Relaxed structures from a DFT study of interstitial Si in HfZrO4 (P-1)

They can include metastable forms and reference structures, such as a clean host or a free molecule. Learned potentials proposed many of the starting structures, and made any amorphous part.

A periodic cell (Hf12O48SiZr12, charge +1, atomic moments summing to 0.7 μB), relaxed in r2SCAN:
73
Lattice="-6.0065 5.1987 -5.2178 -6.0416 -5.2094 -5.2139 -3.3502 0.0228 10.493" pbc="T T T"
O -8.487 -0.831 -7.026
Zr -10.279 0.19 -6.698
Hf -7.393 -2.389 -6.301
Hf -7.43 2.814 -6.313
O -9.125 1.728 -6.031
O -10.917 -1.259 -5.304
O -6.378 -3.888 -5.125
O -6.299 1.235 -5.095
O -11.424 1.275 -5.079
O -8.144 -1.73 -4.401
O -8.163 3.462 -4.396
Hf -9.851 -2.807 -4.116
Hf -4.809 2.322 -4.117
Hf -9.858 2.4 -4.105
Zr -6.981 -0.221 -3.677
Zr -12.051 -0.188 -3.644
O -8.695 0.881 -3.392
O -10.476 -1.346 -2.67
O -5.369 -1.333 -2.713
O -5.309 3.858 -2.74
O -5.788 -3.842 -2.514
O -5.868 1.37 -2.479
O -10.985 1.365 -2.43
O -2.533 -0.838 -1.789
O -7.609 4.355 -1.786
O -12.779 -0.889 -1.702
O -7.662 -0.865 -1.748
Zr -4.263 0.237 -1.497
Zr -9.371 0.254 -1.459
Hf -6.476 -2.385 -1.065
Hf -6.459 2.839 -1.063
O -8.196 -3.457 -0.778
O -8.161 1.781 -0.78
O -3.095 1.786 -0.821
O -4.917 -1.269 -0.103
O -10.018 -1.273 -0.033
O -5.385 1.296 0.136
O -10.419 1.366 0.177
Si -13.018 -0.106 0.332
O -7.178 3.499 0.841
O -7.208 -1.746 0.851
O -12.461 -1.646 0.892
Hf -8.923 -2.823 1.129
Hf -8.888 2.463 1.126
Zr -6.042 -0.204 1.536
Zr -0.927 -0.214 1.494
Zr -10.876 -0.138 1.665
O -7.802 -4.34 1.847
O -12.843 0.859 1.779
O -7.781 0.884 1.832
O -2.639 0.89 1.796
O -4.449 -1.343 2.519
O -9.607 3.885 2.523
O -9.455 -1.367 2.597
O -10.174 -3.785 2.733
O -4.932 1.378 2.741
O -10.016 1.403 2.81
O -6.684 -0.771 3.506
Zr -8.632 -4.983 3.728
Zr -3.34 0.233 3.721
Zr -8.42 0.254 3.801
Hf -5.572 -2.344 4.182
Hf -5.511 2.785 4.153
O -7.341 -3.296 4.4
O -7.276 1.788 4.498
O -4.007 -1.217 5.149
O -9.278 3.837 5.145
O -9.158 -1.248 5.191
O -4.495 1.322 5.353
O -6.346 -1.73 6.109
Hf -8.131 -2.699 6.321
Zr -5.175 -0.176 6.764
O -6.921 0.901 7.053

A periodic cell (Hf12O48SiZr12, charge +3, atomic moments summing to 0.7 μB), relaxed in r2SCAN:
73
Lattice="-6.0065 5.1987 -5.2178 -6.0416 -5.2094 -5.2139 -3.3502 0.0228 10.493" pbc="T T T"
O -8.576 -0.781 -6.993
Zr -10.385 0.151 -6.718
Hf -7.46 -2.372 -6.361
O -9.204 1.956 -6.193
O -10.948 -1.283 -5.287
O -6.427 -4 -5.226
O -11.377 1.28 -5.105
O -6.219 1.265 -5.105
O -8.106 -1.791 -4.414
O -8.067 3.362 -4.406
Hf -9.856 -2.817 -4.091
Hf -9.86 2.465 -4.11
Zr -7.04 -0.157 -3.751
Zr -12.053 -0.228 -3.663
O -8.727 0.827 -3.54
O -10.44 -1.352 -2.68
O -5.313 3.835 -2.687
O -5.959 -3.924 -2.561
O -4.853 -1.711 -2.561
Si -3.201 -2.373 -2.534
O -5.834 1.309 -2.505
O -10.931 1.358 -2.44
O -12.77 -0.877 -1.777
O -7.476 -0.855 -1.85
O -2.557 -0.899 -1.786
O -7.657 4.302 -1.782
Zr -14.512 0.19 -1.529
Zr -9.358 0.2 -1.489
Zr -4.301 0.294 -1.459
Hf -6.489 2.802 -1.053
Hf -6.478 -2.438 -1.029
O -8.205 -3.444 -0.796
O -8.198 1.723 -0.793
O -3.111 1.786 -0.838
O -10.004 -1.24 -0.071
O -4.907 -1.232 -0.043
O -5.398 1.304 0.143
O -10.502 1.291 0.172
O -7.216 -1.73 0.822
O -7.227 3.48 0.818
O -12.348 -1.647 0.883
Hf -8.928 -2.78 1.116
Hf -8.915 2.394 1.136
Zr -0.966 -0.267 1.526
Zr -11.113 -0.18 1.583
Zr -6.021 -0.204 1.567
O -7.763 -4.299 1.824
O -2.694 0.819 1.765
O -7.731 0.884 1.845
O -12.855 1.225 2.004
O -9.612 -1.341 2.548
O -4.447 -1.364 2.551
O -9.539 3.879 2.551
O -10.106 -3.828 2.731
O -9.978 1.324 2.788
O -4.946 1.373 2.764
O -6.742 -0.918 3.519
Zr -3.36 0.228 3.724
Zr -8.417 0.226 3.758
Hf -5.552 -2.423 4.191
Hf -10.502 2.785 4.239
Hf -5.552 2.849 4.17
O -7.306 -3.504 4.515
O -7.261 1.771 4.486
O -9.18 -1.276 5.185
O -4.072 -1.252 5.162
O -9.054 3.964 5.194
O -4.466 1.333 5.352
Hf -8.342 -2.889 6.137
O -6.344 -1.778 6.289
Hf -7.985 2.415 6.378
Zr -5.075 -0.087 6.752
O -6.85 0.894 7.082

A periodic cell (Hf12O48SiZr12, charge +4), relaxed in HSE06:
73
Lattice="-6.0065 5.1987 -5.2178 -6.0416 -5.2094 -5.2139 -3.3502 0.0228 10.493" pbc="T T T"
O -8.586 -0.853 -7.064
Zr -10.345 0.111 -6.688
Hf -7.455 -2.385 -6.349
O -9.102 1.832 -6.287
Hf -7.018 2.908 -6.036
O -10.932 -1.306 -5.289
O -6.373 -3.965 -5.163
O -11.321 1.259 -5.103
O -6.212 1.274 -5.106
O -8.121 -1.754 -4.437
O -8.082 3.507 -4.442
Hf -4.98 -2.81 -4.257
Hf -9.846 -2.835 -4.104
Hf -9.846 2.439 -4.122
Zr -12.034 -0.217 -3.663
Zr -6.976 -0.221 -3.685
O -8.64 0.908 -3.474
O -5.347 -1.396 -2.732
O -10.457 -1.35 -2.701
O -5.31 3.838 -2.657
O -5.862 -3.891 -2.514
O -5.766 1.308 -2.478
O -10.925 1.365 -2.483
O -2.524 -1.241 -1.94
O -7.644 -0.867 -1.808
O -7.658 4.303 -1.771
O -12.724 -0.815 -1.735
Zr -9.365 0.208 -1.512
Zr -4.277 0.178 -1.508
Zr -14.431 0.268 -1.502
Hf -6.483 -2.391 -1.067
Hf -6.465 2.783 -1.053
O -8.178 -3.478 -0.758
O -8.192 1.731 -0.765
O -3.066 1.653 -0.826
O -10.009 -1.275 -0.089
O -4.894 -1.27 -0.102
O -10.497 1.239 0.116
O -5.39 1.244 0.139
O -7.198 -1.691 0.843
O -7.191 3.476 0.842
O -12.3 -1.728 0.889
Hf -8.903 -2.78 1.106
Hf -8.902 2.451 1.085
Zr -11.104 -0.277 1.506
Zr -6.037 -0.186 1.556
Zr -0.914 -0.19 1.616
O -7.718 -4.277 1.853
O -7.89 0.876 1.926
O -2.626 0.882 1.853
O -12.872 1.068 1.914
O -9.598 -1.26 2.544
O -4.482 -1.344 2.51
O -10.487 1.701 2.642
Si -12.064 2.39 2.597
O -9.453 3.955 2.623
O -10.074 -3.82 2.733
O -4.95 1.352 2.746
O -6.7 -0.835 3.597
Zr -3.353 0.237 3.727
Zr -8.351 0.177 3.8
Hf -5.547 2.83 4.144
Hf -5.54 -2.464 4.17
O -7.335 -3.382 4.489
O -7.299 1.791 4.493
O -9.19 -1.254 5.145
O -4.068 -1.261 5.18
O -4.45 1.292 5.35
O -8.962 4.035 5.303
O -6.243 -1.954 6.341
Hf -7.924 2.373 6.443
Zr -5.006 -0.118 6.786
O -6.793 0.794 7.088

A periodic cell (Hf12O48SiZr12, charge +3, net moment 1 μB), relaxed in HSE06:
73
Lattice="-6.0065 5.1987 -5.2178 -6.0416 -5.2094 -5.2139 -3.3502 0.0228 10.493" pbc="T T T"
O -8.568 -0.884 -7.04
Zr -10.324 0.101 -6.697
Hf -7.419 -2.401 -6.322
O -9.056 1.784 -6.232
Hf -7.053 2.901 -6.075
O -10.935 -1.308 -5.296
O -6.347 -3.961 -5.133
O -11.32 1.255 -5.1
O -6.215 1.28 -5.119
O -8.086 3.529 -4.455
O -8.134 -1.743 -4.432
Hf -4.897 -2.772 -4.179
Hf -9.845 -2.836 -4.108
Hf -9.841 2.435 -4.13
Zr -12.04 -0.214 -3.66
Zr -6.984 -0.213 -3.692
O -8.64 0.933 -3.444
O -10.465 -1.35 -2.704
O -5.432 -1.298 -2.728
O -5.304 3.853 -2.669
O -5.852 -3.881 -2.491
O -5.773 1.344 -2.482
O -10.936 1.365 -2.489
O -2.55 -1.223 -1.949
O -7.683 -0.876 -1.8
O -7.651 4.308 -1.779
O -12.721 -0.812 -1.721
Zr -9.374 0.214 -1.508
Zr -4.286 0.189 -1.521
Zr -14.431 0.278 -1.47
Hf -6.483 -2.381 -1.077
Hf -6.474 2.795 -1.056
O -8.174 -3.48 -0.751
O -3.056 1.646 -0.816
O -8.185 1.73 -0.756
O -10.006 -1.283 -0.085
O -4.896 -1.27 -0.114
O -10.486 1.233 0.106
O -5.394 1.244 0.138
O -7.196 -1.695 0.848
O -12.285 -1.76 0.893
O -7.193 3.472 0.852
Hf -8.908 -2.788 1.115
Hf -8.92 2.449 1.092
Zr -11.102 -0.279 1.519
Zr -6.041 -0.187 1.555
Zr -0.888 -0.175 1.593
O -7.725 -4.284 1.857
O -12.829 0.919 1.854
O -7.906 0.871 1.929
O -2.614 0.894 1.854
O -4.479 -1.339 2.5
O -9.578 -1.277 2.563
O -10.544 1.72 2.622
Si -12.198 2.384 2.596
O -9.454 3.951 2.624
O -10.074 -3.831 2.746
O -4.945 1.352 2.744
O -6.688 -0.821 3.586
Zr -3.342 0.239 3.723
Zr -8.354 0.167 3.812
Hf -5.54 -2.456 4.17
Hf -5.545 2.829 4.15
O -7.335 -3.365 4.47
O -7.293 1.785 4.485
O -4.027 -1.257 5.166
O -9.184 -1.243 5.162
O -8.969 4.019 5.286
O -4.447 1.283 5.354
O -6.186 -1.943 6.256
Hf -7.934 2.382 6.428
Zr -5.012 -0.141 6.784
O -6.804 0.792 7.077

A periodic cell (Hf12O48SiZr12, charge +2), relaxed in HSE06:
73
Lattice="-6.0065 5.1987 -5.2178 -6.0416 -5.2094 -5.2139 -3.3502 0.0228 10.493" pbc="T T T"
O -8.563 -0.884 -7.011
Zr -10.274 0.197 -6.716
Hf -7.397 -2.391 -6.317
Hf -7.385 2.773 -6.32
O -9.13 1.727 -6.017
O -10.924 -1.288 -5.317
O -6.296 -4.027 -5.094
O -11.422 1.245 -5.068
O -6.437 1.309 -5.131
O -8.131 -1.719 -4.419
O -8.163 3.492 -4.43
Hf -9.85 -2.809 -4.078
Hf -9.859 2.386 -4.126
Zr -12.063 -0.237 -3.665
Zr -7.028 -0.175 -3.731
O -8.665 0.897 -3.376
O -5.071 -1.131 -3.031
O -10.454 -1.345 -2.684
O -5.367 3.885 -2.732
O -5.843 -3.765 -2.471
O -10.941 1.352 -2.461
O -5.71 1.355 -2.498
O -7.544 -0.882 -1.824
O -2.481 -0.87 -1.836
O -7.668 4.303 -1.77
O -12.712 -0.813 -1.73
Zr -9.373 0.21 -1.474
Zr -14.437 0.187 -1.434
Zr -4.208 0.231 -1.402
Hf -6.445 2.808 -1.069
Hf -6.558 -2.448 -0.975
O -8.152 1.684 -0.765
O -3.039 1.705 -0.765
O -8.232 -3.484 -0.728
O -10.013 -1.265 -0.062
O -4.938 -1.283 -0.148
O -10.504 1.277 0.137
O -5.354 1.267 0.166
O -7.184 3.454 0.837
O -12.349 -1.753 0.885
O -7.217 -1.753 0.883
Hf -8.889 2.341 1.122
Hf -8.948 -2.79 1.167
Zr -0.979 -0.268 1.535
Zr -11.15 -0.218 1.57
Zr -6.046 -0.201 1.579
O -7.785 -4.349 1.859
O -7.748 0.849 1.855
O -12.884 0.865 1.866
O -2.628 0.9 1.868
O -9.616 -1.343 2.549
O -4.464 -1.342 2.524
O -9.461 3.835 2.577
O -10.095 1.367 2.734
O -10.036 -3.865 2.806
O -4.94 1.345 2.785
O -6.761 -0.875 3.483
Zr -3.368 0.213 3.74
Zr -8.494 0.248 3.783
Hf -5.558 -2.398 4.131
Hf -5.569 2.823 4.183
O -7.381 1.929 4.352
O -7.272 -3.491 4.518
O -9.171 -1.402 5.126
O -4.029 -1.294 5.184
O -9.155 3.922 5.175
O -4.466 1.266 5.402
O -6.434 -1.537 6.043
Si -7.564 -0.313 6.173
Hf -8.142 -2.996 6.348
Hf -8.093 2.465 6.28
Zr -4.85 -0.19 6.878
O -6.722 0.849 7.069

A periodic cell (Hf12O48SiZr12, charge +1, net moment 1 μB), relaxed in HSE06:
73
Lattice="-6.0065 5.1987 -5.2178 -6.0416 -5.2094 -5.2139 -3.3502 0.0228 10.493" pbc="T T T"
O -8.554 -0.883 -7.009
Zr -10.27 0.189 -6.713
Hf -7.387 -2.38 -6.289
Hf -7.384 2.783 -6.343
O -9.146 1.745 -6.041
O -10.921 -1.284 -5.311
O -6.482 1.359 -5.178
O -6.296 -4.016 -5.09
O -11.417 1.245 -5.066
O -8.107 -1.724 -4.418
O -8.168 3.513 -4.446
Hf -4.775 -3.025 -4.126
Hf -9.817 -2.796 -4.074
Hf -9.839 2.375 -4.122
Zr -12.061 -0.23 -3.661
Zr -6.926 -0.15 -3.715
O -8.64 0.936 -3.36
O -5.058 -1.211 -2.95
O -10.456 -1.341 -2.685
O -5.374 3.86 -2.732
O -5.845 -3.803 -2.468
O -10.948 1.351 -2.464
O -5.734 1.353 -2.433
O -7.557 -0.887 -1.802
O -2.48 -0.843 -1.827
O -7.671 4.297 -1.772
O -12.719 -0.809 -1.73
Zr -9.352 0.213 -1.495
Zr -14.456 0.189 -1.437
Zr -4.207 0.234 -1.393
Hf -6.444 2.813 -1.055
Hf -6.543 -2.435 -0.995
O -8.154 1.693 -0.753
O -3.03 1.716 -0.767
O -8.218 -3.492 -0.73
O -10.013 -1.27 -0.063
O -4.941 -1.273 -0.131
O -10.506 1.266 0.129
O -5.336 1.279 0.184
O -7.195 3.469 0.845
O -12.357 -1.774 0.883
O -7.219 -1.75 0.865
Hf -8.903 2.342 1.12
Hf -8.944 -2.793 1.161
Zr -0.965 -0.274 1.532
Zr -11.154 -0.241 1.56
Zr -6.027 -0.211 1.568
O -7.73 0.86 1.838
O -7.779 -4.338 1.862
O -12.883 0.842 1.864
O -2.621 0.898 1.87
O -4.445 -1.345 2.526
O -9.609 -1.346 2.554
O -9.482 3.848 2.561
O -10.099 1.374 2.703
O -10.045 -3.861 2.804
O -4.932 1.344 2.796
O -6.759 -0.909 3.436
Zr -3.366 0.213 3.74
Zr -8.467 0.245 3.753
Hf -5.568 -2.403 4.134
Hf -5.576 2.827 4.187
O -7.384 1.933 4.333
O -7.276 -3.502 4.521
O -9.122 -1.389 5.151
O -4.051 -1.293 5.181
O -9.155 3.936 5.167
O -4.464 1.27 5.401
O -6.473 -1.54 6.044
Si -7.661 -0.303 6.162
Hf -8.131 2.394 6.269
Zr -4.899 -0.181 6.865
O -6.753 0.839 7.077

A periodic cell (Hf12O48SiZr12), relaxed in HSE06:
73
Lattice="-6.0065 5.1987 -5.2178 -6.0416 -5.2094 -5.2139 -3.3502 0.0228 10.493" pbc="T T T"
O -8.501 -0.828 -7.028
Zr -10.269 0.193 -6.718
Hf -7.386 -2.378 -6.314
Hf -7.428 2.813 -6.316
O -9.131 1.722 -6.02
O -10.906 -1.252 -5.311
O -6.375 -3.909 -5.119
O -6.306 1.232 -5.09
O -11.42 1.27 -5.073
O -8.137 -1.722 -4.399
O -8.165 3.472 -4.395
Hf -9.849 -2.801 -4.111
Hf -4.796 2.334 -4.119
Hf -9.857 2.395 -4.096
Zr -6.978 -0.223 -3.666
Zr -12.058 -0.195 -3.643
O -8.686 0.88 -3.371
O -10.493 -1.327 -2.662
O -5.382 -1.34 -2.709
O -5.334 3.863 -2.735
O -5.809 -3.858 -2.502
O -5.853 1.35 -2.478
O -10.986 1.348 -2.416
O -12.878 -0.998 -1.82
O -7.677 -0.869 -1.757
O -2.554 -0.845 -1.796
O -7.638 4.348 -1.809
Zr -4.261 0.235 -1.5
Zr -9.38 0.256 -1.442
Hf -6.482 -2.385 -1.06
Hf -6.454 2.843 -1.08
O -8.199 -3.474 -0.765
O -8.133 1.757 -0.781
O -3.095 1.774 -0.815
O -4.918 -1.257 -0.101
O -9.968 -1.278 -0.032
O -5.377 1.289 0.146
Si -12.873 -0.094 0.236
O -10.339 1.415 0.194
O -7.174 3.537 0.783
O -12.472 -1.697 0.908
O -7.197 -1.734 0.859
Hf -8.935 -2.81 1.15
Hf -8.861 2.476 1.146
Zr -0.926 -0.213 1.5
Zr -6.039 -0.202 1.552
Zr -10.911 -0.108 1.63
O -12.867 0.863 1.807
O -2.631 0.89 1.806
O -7.787 -4.334 1.857
O -7.747 0.9 1.851
O -4.462 -1.339 2.524
O -9.634 3.901 2.52
O -9.461 -1.359 2.605
O -10.175 -3.798 2.735
O -9.993 1.409 2.818
O -4.919 1.381 2.756
O -6.691 -0.765 3.499
Zr -8.619 -4.994 3.725
Zr -3.343 0.24 3.724
Zr -8.436 0.246 3.795
Hf -5.585 -2.351 4.193
Hf -5.52 2.809 4.17
O -7.394 -3.257 4.374
O -7.284 1.755 4.506
O -4.014 -1.189 5.146
O -9.287 3.866 5.145
O -9.167 -1.236 5.198
O -4.497 1.322 5.365
O -6.339 -1.732 6.109
Hf -8.129 -2.735 6.324
Zr -5.18 -0.172 6.767
O -6.92 0.883 7.068

A periodic cell (Hf12O48SiZr12, charge +4), relaxed in DD-RSH-CAM:
73
Lattice="-6.0065 5.1987 -5.2178 -6.0416 -5.2094 -5.2139 -3.3502 0.0228 10.493" pbc="T T T"
O -8.604 -0.878 -7.087
Zr -10.344 0.108 -6.689
Hf -7.457 -2.386 -6.345
O -9.092 1.822 -6.291
Hf -7.033 2.908 -6.041
O -10.947 -1.307 -5.294
O -6.361 -3.96 -5.157
O -11.306 1.259 -5.099
O -6.208 1.281 -5.109
O -8.135 -1.73 -4.46
O -8.092 3.526 -4.459
Hf -4.969 -2.812 -4.249
Hf -9.842 -2.833 -4.103
Hf -9.842 2.441 -4.122
Zr -12.039 -0.218 -3.662
Zr -6.979 -0.222 -3.689
O -8.624 0.927 -3.454
O -5.364 -1.39 -2.738
O -10.471 -1.347 -2.707
O -5.324 3.843 -2.661
O -5.855 -3.899 -2.508
O -5.753 1.309 -2.472
O -10.912 1.36 -2.473
O -2.531 -1.26 -1.957
O -7.661 -0.885 -1.833
O -12.743 -0.843 -1.76
O -7.675 4.283 -1.795
Zr -9.362 0.207 -1.512
Zr -4.277 0.182 -1.51
Zr -14.427 0.266 -1.503
Hf -6.486 -2.389 -1.073
Hf -6.47 2.786 -1.054
O -3.057 1.64 -0.806
O -8.163 -3.494 -0.737
O -8.179 1.708 -0.743
O -10.024 -1.277 -0.091
O -4.903 -1.271 -0.111
O -10.485 1.237 0.12
O -5.379 1.245 0.146
O -7.209 -1.666 0.819
O -7.208 3.5 0.818
O -12.314 -1.712 0.867
Hf -8.897 -2.78 1.106
Hf -8.902 2.453 1.082
Zr -11.11 -0.278 1.507
Zr -6.038 -0.185 1.554
Zr -0.918 -0.186 1.617
O -7.699 -4.252 1.878
O -2.611 0.906 1.876
O -12.867 1.082 1.935
O -7.884 0.896 1.954
O -9.61 -1.253 2.539
O -4.496 -1.342 2.499
O -10.498 1.717 2.633
Si -12.058 2.391 2.596
O -9.462 3.97 2.617
O -10.06 -3.818 2.738
O -4.937 1.346 2.754
O -6.712 -0.861 3.575
Zr -3.346 0.239 3.728
Zr -8.34 0.168 3.807
Hf -5.55 2.828 4.143
Hf -5.542 -2.471 4.174
O -7.322 -3.406 4.512
O -7.275 1.756 4.521
O -9.188 -1.263 5.143
O -4.078 -1.265 5.176
O -8.976 4.03 5.298
O -4.432 1.291 5.357
O -6.237 -1.955 6.345
Hf -7.923 2.375 6.441
Zr -5.003 -0.114 6.788
O -6.777 0.814 7.115

A periodic cell (Hf12O48SiZr12, charge +3, net moment 1 μB), relaxed in DD-RSH-CAM:
73
Lattice="-6.0065 5.1987 -5.2178 -6.0416 -5.2094 -5.2139 -3.3502 0.0228 10.493" pbc="T T T"
O -8.586 -0.913 -7.062
Zr -10.323 0.095 -6.699
Hf -7.42 -2.403 -6.314
O -9.057 1.779 -6.245
Hf -7.068 2.903 -6.084
O -10.949 -1.31 -5.302
O -6.336 -3.96 -5.126
O -11.305 1.254 -5.097
O -6.212 1.287 -5.121
O -8.148 -1.723 -4.452
O -8.095 3.543 -4.473
Hf -4.886 -2.774 -4.171
Hf -9.841 -2.836 -4.105
Hf -9.839 2.438 -4.133
Zr -12.045 -0.214 -3.66
Zr -6.99 -0.216 -3.698
O -8.627 0.951 -3.427
O -10.481 -1.348 -2.71
O -5.452 -1.29 -2.733
O -5.319 3.86 -2.675
O -5.847 -3.89 -2.483
O -5.757 1.348 -2.475
O -10.923 1.359 -2.479
O -2.553 -1.239 -1.968
O -7.702 -0.896 -1.827
O -7.668 4.288 -1.804
O -12.741 -0.839 -1.746
Zr -9.371 0.213 -1.508
Zr -4.284 0.192 -1.521
Zr -14.426 0.28 -1.469
Hf -6.488 -2.379 -1.081
Hf -6.479 2.797 -1.056
O -3.048 1.632 -0.796
O -8.16 -3.497 -0.73
O -8.173 1.707 -0.736
O -10.022 -1.285 -0.088
O -4.906 -1.272 -0.124
O -10.472 1.233 0.109
O -5.382 1.244 0.147
O -7.208 -1.669 0.825
O -7.209 3.497 0.827
O -12.299 -1.741 0.872
Hf -8.899 -2.788 1.115
Hf -8.918 2.451 1.089
Zr -11.11 -0.278 1.52
Zr -6.043 -0.186 1.555
Zr -0.894 -0.17 1.59
O -7.705 -4.259 1.883
O -12.813 0.936 1.876
O -2.601 0.916 1.878
O -7.9 0.893 1.957
O -4.493 -1.337 2.487
O -9.592 -1.269 2.557
O -10.547 1.735 2.615
Si -12.187 2.385 2.596
O -9.458 3.969 2.615
O -10.059 -3.827 2.751
O -4.933 1.346 2.754
O -6.701 -0.848 3.565
Zr -3.335 0.241 3.725
Zr -8.345 0.155 3.817
Hf -5.544 -2.463 4.175
Hf -5.551 2.827 4.15
O -7.319 -3.389 4.495
O -7.272 1.749 4.513
O -4.038 -1.261 5.161
O -9.183 -1.25 5.162
O -8.983 4.011 5.278
O -4.43 1.283 5.362
O -6.181 -1.946 6.264
Hf -7.932 2.383 6.427
Zr -5.01 -0.138 6.788
O -6.788 0.811 7.105

A periodic cell (Hf12O48SiZr12, charge +2), relaxed in DD-RSH-CAM:
73
Lattice="-6.0065 5.1987 -5.2178 -6.0416 -5.2094 -5.2139 -3.3502 0.0228 10.493" pbc="T T T"
O -8.579 -0.904 -7.035
Zr -10.268 0.197 -6.715
Hf -7.401 -2.391 -6.32
Hf -7.388 2.77 -6.32
O -9.115 1.703 -5.992
O -10.939 -1.288 -5.326
O -6.28 -4.029 -5.085
O -11.413 1.251 -5.056
O -6.432 1.32 -5.122
O -8.176 3.516 -4.452
O -8.15 -1.692 -4.446
Hf -9.846 -2.807 -4.079
Hf -9.852 2.386 -4.123
Zr -12.068 -0.236 -3.666
Zr -7.035 -0.174 -3.737
O -8.646 0.918 -3.351
O -5.076 -1.12 -3.048
O -10.469 -1.342 -2.693
O -5.386 3.896 -2.74
O -5.821 -3.757 -2.462
O -5.693 1.358 -2.487
O -10.923 1.349 -2.45
O -2.49 -0.884 -1.855
O -7.55 -0.904 -1.849
O -12.73 -0.834 -1.754
O -7.689 4.283 -1.797
Zr -9.364 0.208 -1.471
Zr -14.434 0.186 -1.434
Zr -4.204 0.226 -1.4
Hf -6.45 2.811 -1.073
Hf -6.562 -2.451 -0.97
O -8.217 -3.511 -0.704
O -8.136 1.662 -0.742
O -3.025 1.682 -0.75
O -4.946 -1.286 -0.157
O -10.026 -1.268 -0.072
O -10.489 1.276 0.143
O -5.34 1.267 0.173
O -7.2 3.479 0.814
O -12.358 -1.734 0.867
O -7.235 -1.727 0.861
Hf -8.884 2.337 1.125
Hf -8.948 -2.792 1.169
Zr -0.985 -0.264 1.531
Zr -11.153 -0.219 1.571
Zr -6.054 -0.2 1.58
O -7.765 -4.322 1.887
O -12.868 0.88 1.888
O -7.729 0.872 1.881
O -2.613 0.923 1.89
O -9.632 -1.346 2.542
O -4.48 -1.338 2.516
O -9.469 3.84 2.569
O -10.083 1.363 2.742
O -10.031 -3.876 2.81
O -4.926 1.343 2.792
O -6.774 -0.895 3.463
Zr -3.367 0.215 3.74
Zr -8.489 0.244 3.786
Hf -5.56 -2.399 4.13
Hf -5.576 2.823 4.181
O -7.375 1.912 4.375
O -7.256 -3.513 4.538
O -9.184 -1.408 5.122
O -4.042 -1.295 5.179
O -9.166 3.917 5.168
O -4.452 1.268 5.409
O -6.443 -1.527 6.032
Si -7.56 -0.317 6.187
Hf -8.131 -2.997 6.347
Hf -8.095 2.474 6.279
Zr -4.853 -0.191 6.874
O -6.729 0.838 7.066

A periodic cell (Hf12O48SiZr12, charge +1, net moment 1 μB), relaxed in DD-RSH-CAM:
73
Lattice="-6.0065 5.1987 -5.2178 -6.0416 -5.2094 -5.2139 -3.3502 0.0228 10.493" pbc="T T T"
O -8.568 -0.904 -7.03
Zr -10.263 0.188 -6.712
Hf -7.387 -2.378 -6.288
Hf -7.386 2.782 -6.342
O -9.132 1.721 -6.016
O -10.935 -1.284 -5.321
O -6.473 1.376 -5.167
O -6.281 -4.017 -5.082
O -11.405 1.249 -5.054
O -8.182 3.538 -4.468
O -8.123 -1.705 -4.444
Hf -9.813 -2.794 -4.077
Hf -9.832 2.377 -4.119
Zr -12.067 -0.227 -3.662
Zr -6.936 -0.148 -3.716
O -8.627 0.962 -3.333
O -5.064 -1.204 -2.964
O -10.469 -1.337 -2.694
O -5.391 3.865 -2.742
O -5.825 -3.8 -2.458
O -10.933 1.349 -2.454
O -5.718 1.35 -2.425
O -7.57 -0.909 -1.822
O -2.492 -0.857 -1.848
O -12.736 -0.829 -1.755
O -7.692 4.276 -1.799
Zr -9.344 0.213 -1.492
Zr -14.452 0.187 -1.436
Zr -4.202 0.229 -1.392
Hf -6.449 2.815 -1.062
Hf -6.55 -2.437 -0.989
O -3.015 1.693 -0.755
O -8.206 -3.518 -0.706
O -8.139 1.672 -0.731
O -10.026 -1.272 -0.071
O -4.953 -1.273 -0.14
O -10.493 1.268 0.136
O -5.321 1.279 0.191
O -7.234 -1.726 0.845
O -7.209 3.495 0.819
O -12.363 -1.755 0.868
Hf -8.898 2.339 1.123
Hf -8.943 -2.793 1.164
Zr -0.97 -0.273 1.529
Zr -11.154 -0.241 1.563
Zr -6.035 -0.207 1.567
O -7.761 -4.311 1.89
O -12.864 0.859 1.888
O -7.711 0.884 1.863
O -2.605 0.919 1.893
O -9.622 -1.348 2.549
O -4.463 -1.339 2.516
O -9.491 3.854 2.553
O -10.084 1.372 2.711
O -10.039 -3.872 2.807
O -4.917 1.343 2.803
O -6.771 -0.925 3.417
Zr -3.364 0.213 3.739
Zr -8.461 0.244 3.755
Hf -5.573 -2.405 4.131
Hf -5.583 2.829 4.185
O -7.374 1.919 4.354
O -7.261 -3.524 4.541
O -9.126 -1.392 5.153
O -4.066 -1.295 5.177
O -9.164 3.933 5.16
O -4.45 1.272 5.409
O -6.487 -1.524 6.028
Si -7.669 -0.314 6.172
Hf -8.129 2.398 6.264
Hf -8.116 -3.005 6.368
Zr -4.906 -0.182 6.861
O -6.765 0.823 7.072
